Relaxed surfaces of Y2Pd (Pnma)

Miller indices refer to the conventional cell with roughly a = 7.1 Å, b = 4.9 Å, c = 8.8 Å. A slab's termination, or an adsorbate's site, needn't be the most stable one. Unless it was free, the lattice is the bulk crystal's, which may come from another functional.

A (212) slab (20 Pd and 40 Y atoms), relaxed in r2SCAN with the first 24 atoms held:
60
Lattice="11.2776 0 0 4.4785 11.2832 0 0 0 27.7392" pbc="T T F"
Pd 14.052 7.663 11.577
Y 5.561 7.569 11.745
Y 3.448 4.728 11.781
Y 7.808 1.811 11.951
Y 4.425 1.489 12.526
Pd 9.666 7.166 12.463
Y 11.331 9.794 12.807
Pd 6.09 4.117 12.869
Y 7.948 9.472 13.381
Y 10.195 3.715 13.588
Y 12.309 6.555 13.552
Pd 1.704 3.62 13.756
Pd 9.573 0.672 13.983
Y 1.082 0.578 14.152
Y 14.725 9.02 14.187
Y 7.808 6.104 14.358
Pd 5.187 0.175 14.87
Y 4.425 5.781 14.933
Y 6.853 2.803 15.213
Pd 6.09 8.41 15.276
Y 3.469 2.481 15.788
Y 10.195 8.007 15.994
Y 12.309 10.848 15.958
Pd 12.982 7.912 16.163
Y 11.397 1.565 8.229
Pd 14.345 10.213 8.277
Y 7.872 0.914 8.635
Y 5.665 9.334 8.602
Y 3.394 6.514 8.878
Y 3.589 0.599 9.224
Pd 6.182 6.527 9.27
Pd 2.654 3.483 9.393
Y 5.518 3.542 9.435
Y 12.226 8.792 9.697
Pd 9.685 2.785 10.083
Y 11.463 5.301 10.224
Y 8.755 8.535 10.166
Pd 10.545 11.131 10.482
Y 8.062 5.138 11.018
Y 14.747 10.687 11.059
Pd 6.366 10.554 11.169
Y 1.062 2.177 11.293
Y 10.216 2.115 16.446
Pd 9.39 5.022 16.571
Y 12.286 4.889 16.681
Y 7.694 10.438 16.722
Pd 5.211 4.445 17.258
Y 4.293 10.275 17.516
Y 7.001 7.041 17.573
Pd 1.592 1.507 17.656
Y 3.53 6.783 18.042
Y 5.759 0.751 18.304
Pd 8.623 0.81 18.346
Y 7.688 3.693 18.515
Pd 9.574 9.048 18.469
Y 12.362 9.061 18.862
Y 3.406 3.378 19.104
Y 10.091 6.242 19.138
Y 11.158 2.728 19.51
Pd 12.689 5.362 19.462

A (201) slab (16 Pd and 32 Y atoms), relaxed in r2SCAN with the first 16 atoms held:
48
Lattice="4.9209 0 0 0 18.9003 0 0 0 27.9865" pbc="T T F"
Y 1.23 6.803 11.888
Pd 1.23 1.391 11.982
Pd 3.691 9.396 12.712
Y 3.691 3.984 12.806
Y 3.691 0.275 13.329
Y 3.691 12.117 13.34
Y 1.23 14.545 13.562
Pd 3.691 16.284 13.751
Pd 1.23 5.289 14.235
Y 3.691 7.027 14.424
Y 1.23 9.455 14.646
Y 1.23 2.397 14.657
Y 1.23 17.589 15.18
Pd 1.23 12.177 15.275
Pd 3.691 1.282 16.004
Y 3.691 14.77 16.099
Y 3.691 3.521 7.71
Y 1.23 18.404 7.741
Y 1.23 6.449 8.353
Pd 1.23 2.024 8.456
Y 1.23 15.12 8.676
Pd 1.23 9.227 9.04
Pd 3.691 17.164 9.134
Y 3.691 12.075 9.541
Pd 3.691 5.443 9.85
Y 3.691 1.062 9.983
Y 3.691 8.338 10.08
Y 1.23 3.766 10.436
Pd 1.23 13.397 10.824
Y 3.691 15.138 11.148
Y 1.23 17.578 11.226
Y 1.23 10.514 11.451
Y 3.691 11.059 16.535
Y 3.691 3.994 16.761
Y 1.23 6.435 16.838
Pd 3.691 8.175 17.162
Y 3.691 17.806 17.55
Y 1.23 13.235 17.906
Y 1.23 1.61 18.003
Pd 1.23 16.13 18.136
Y 1.23 9.497 18.445
Pd 1.23 4.409 18.852
Pd 3.691 12.346 18.947
Y 3.691 6.453 19.311
Pd 3.691 0.648 19.53
Y 3.691 15.123 19.633
Y 3.691 3.169 20.246
Y 1.23 18.051 20.276

A (122) slab (24 Pd and 48 Y atoms), relaxed in r2SCAN with the first 28 atoms held:
72
Lattice="10.0446 0 0 -2.4108 14.8468 0 0 0 27.9292" pbc="T T F"
Pd 1.306 1.442 11.795
Pd 6.328 1.569 11.757
Pd 8.739 5.362 12.027
Pd 3.716 5.235 12.065
Y 1.925 10.826 12.275
Y 3.853 13.67 12.548
Y 0.686 7.223 12.635
Y 8.803 2.637 12.887
Y -1.169 12.21 12.989
Y 6.947 7.624 13.241
Y 3.781 1.177 13.328
Y 5.709 4.021 13.601
Pd -1.105 9.485 13.849
Pd 3.917 9.612 13.81
Pd 1.306 13.278 14.119
Pd 6.328 13.405 14.081
Y 1.925 4.022 14.328
Y 3.853 6.866 14.601
Y 0.686 0.419 14.688
Y 6.392 10.68 14.941
Y 8.876 5.406 15.042
Y 6.947 0.82 15.294
Y 1.37 9.22 15.381
Y 3.298 12.064 15.655
Pd 8.94 2.681 15.902
Pd 3.917 2.808 15.864
Pd 6.328 6.601 16.134
Pd 1.306 6.475 16.172
Pd 8.799 0.26 8.352
Pd 0.747 4.089 8.374
Y 6.531 12.245 8.547
Y 4.134 9.528 8.552
Y 2.897 5.984 8.726
Y 1.379 1.243 8.768
Y 1.154 11.25 8.841
Y 3.716 14.658 9.111
Y -0.612 6.535 9.151
Y 8.237 2.852 9.438
Pd 1.461 8.413 9.733
Pd 6.252 8.469 10
Pd 3.72 12.035 9.985
Pd -1.263 12.276 10.176
Y 4.316 2.764 10.289
Y 6.276 5.663 10.522
Y -1.233 9.521 10.799
Y 0.756 14.078 10.831
Y 1.218 4.136 11.032
Y 6.896 14.473 11.12
Y 3.781 7.931 11.409
Y 5.726 10.84 11.605
Y -0.503 12.05 16.324
Y 3.852 0.112 16.52
Y 8.371 8.417 16.809
Y 6.416 3.907 16.897
Y 4.467 8.812 17.098
Y 6.456 13.369 17.13
Y 1.358 2.38 17.408
Y 3.318 5.279 17.64
Pd 6.486 10.614 17.753
Pd 1.503 10.855 17.944
Pd -1.029 14.422 17.929
Pd 3.762 14.477 18.196
Y -0.603 5.191 18.491
Y 8.245 1.508 18.778
Y 1.507 8.232 18.818
Y 4.069 11.64 19.088
Y 4.737 2.06 19.203
Y 6.255 6.8 19.161
Y -1.308 10.646 19.382
Y 1.089 13.362 19.377
Pd 6.886 3.954 19.555
Pd -1.165 7.783 19.577

A (310) slab (20 Pd and 40 Y atoms), relaxed in r2SCAN with the first 24 atoms held:
60
Lattice="8.7566 0 0 0 16.3842 0 0 0 26.3522" pbc="T T F"
Pd 7.95 3.449 11.232
Pd 0.807 11.584 11.351
Y 5.857 0.478 11.731
Y 8.024 14.16 11.671
Y 1.479 8.58 11.919
Y 3.645 11.282 11.978
Pd 5.185 13.858 12.299
Pd 3.572 5.609 12.418
Y 5.111 8.185 12.739
Y 7.278 10.887 12.798
Y 2.9 2.604 12.986
Y 0.733 5.307 13.046
Pd 7.95 7.883 13.366
Pd 0.807 16.018 13.485
Y 8.024 2.21 13.806
Y 5.857 4.912 13.865
Y 1.479 13.014 14.053
Y 3.645 15.716 14.113
Pd 5.185 1.908 14.433
Pd 3.572 10.043 14.553
Y 5.111 12.619 14.873
Y 7.278 15.321 14.932
Y 2.9 7.038 15.121
Y 0.733 9.74 15.18
Y 1.967 16.329 8.014
Pd 3.366 13.34 8.456
Y 5.441 15.511 8.573
Y 7.413 2.026 8.777
Y 2.786 10.206 8.792
Y 0.574 12.959 8.775
Pd 8.25 15.67 9.185
Pd 1.08 7.35 9.479
Y 7.956 9.651 9.46
Y 5.768 12.335 9.729
Y 1.531 4.197 9.797
Y 3.821 6.905 9.832
Pd 3.663 1.059 10.018
Pd 5.108 9.521 10.229
Y 5.048 3.684 10.676
Y 7.393 6.377 10.692
Y 2.919 14.561 10.885
Y 0.85 0.901 11.048
Pd 0.716 3.961 15.55
Y 5.947 9.285 15.827
Pd 7.995 12.293 15.876
Y 1.357 1.056 16.109
Y 8.227 6.624 16.157
Y 3.562 3.865 16.342
Pd 5.357 6.244 16.396
Pd 3.698 14.337 16.599
Y 4.934 0.592 16.999
Y 7.138 3.295 16.973
Y 3.039 11.226 17.22
Pd 7.706 0.139 17.356
Pd 1.641 8.563 17.41
Y 0.901 14.151 17.39
Y 6.08 13.57 17.959
Pd 5.515 10.59 18.219
Y 8.277 10.607 18.187
Y 4.206 7.88 18.386

A (102) slab (12 Pd and 24 Y atoms), relaxed in r2SCAN with the first 12 atoms held:
36
Lattice="4.9209 0 0 0 16.6944 0 0 0 26.0252" pbc="T T F"
Y 1.23 4.273 11.378
Y 3.691 1.777 11.562
Y 3.691 6.737 12.02
Y 3.691 13.919 12.178
Y 3.691 10.508 12.674
Pd 3.691 4.171 13.123
Pd 1.23 12.406 13.054
Pd 1.23 7.93 13.544
Pd 3.691 16.39 13.614
Y 1.23 1.593 13.993
Y 1.23 14.877 14.49
Y 1.23 5.364 14.648
Y 1.23 14.689 7.768
Y 3.691 12.126 7.97
Y 3.691 0.685 8.418
Y 3.691 7.754 8.482
Y 3.691 4.356 9.012
Pd 1.23 6.259 9.336
Pd 3.691 14.691 9.309
Pd 1.23 1.937 9.748
Pd 3.691 10.167 9.981
Y 1.23 12.17 10.303
Y 1.23 8.71 10.747
Y 1.23 16.015 10.883
Y 1.23 10.309 15.122
Y 3.691 7.774 15.267
Y 3.691 3.332 15.872
Y 3.691 12.742 15.915
Y 3.691 16.571 16.514
Pd 1.23 1.918 16.641
Pd 3.691 10.066 16.989
Pd 1.23 13.806 17.01
Pd 3.691 5.772 17.294
Y 1.23 7.736 17.642
Y 1.23 4.308 18.165
Y 1.23 11.353 18.266

A (211) slab (16 Pd and 32 Y atoms), relaxed in r2SCAN with the first 20 atoms held:
48
Lattice="10.0446 0 0 -4.8215 11.1409 0 0 0 25.6869" pbc="T T F"
Y 8.803 2.169 10.737
Y -1.724 9.154 10.728
Y -1.169 5.668 11.002
Y 4.537 9.824 11.011
Y 1.925 4.12 11.172
Pd 6.328 7.268 11.251
Pd 1.306 7.183 11.353
Y 3.781 1.196 11.912
Y 1.443 9.945 12.564
Pd 3.917 3.958 13.123
Pd -1.105 3.873 13.225
Y 3.298 7.021 13.304
Y 0.686 1.317 13.465
Y 6.392 5.473 13.474
Y 6.947 1.987 13.748
Y -3.58 8.972 13.738
Y -0.486 7.424 13.909
Pd 3.917 10.571 13.987
Pd -1.105 10.487 14.089
Y 1.37 4.5 14.648
Y -3.576 9.978 7.946
Y 8.094 0.557 7.97
Y 0.729 5.894 8.073
Pd -1.127 8.306 8.144
Pd 3.912 8.889 8.093
Y 1.101 2.354 8.219
Y 6.976 6.376 8.297
Y 4.178 0.89 8.482
Pd -1.275 4.019 8.673
Pd 3.375 3.961 8.758
Y 1.368 9.084 9.247
Y 3.85 6.648 9.849
Pd 6.275 0.67 10.281
Pd 1.365 0.564 10.374
Y 5.713 3.689 10.413
Y 3.8 2.09 15.226
Pd 6.543 7.069 15.82
Pd 1.448 7.214 15.937
Y 0.902 10.275 16.045
Y -1.699 4.512 16.097
Y 4.036 8.608 16.306
Pd 6.356 2.455 16.416
Y 4.689 5.111 16.437
Y 8.876 1.041 16.525
Pd 1.241 2.532 16.51
Y -2.844 10.74 16.556
Y -1.214 7.697 17.303
Y 1.354 5.258 17.884
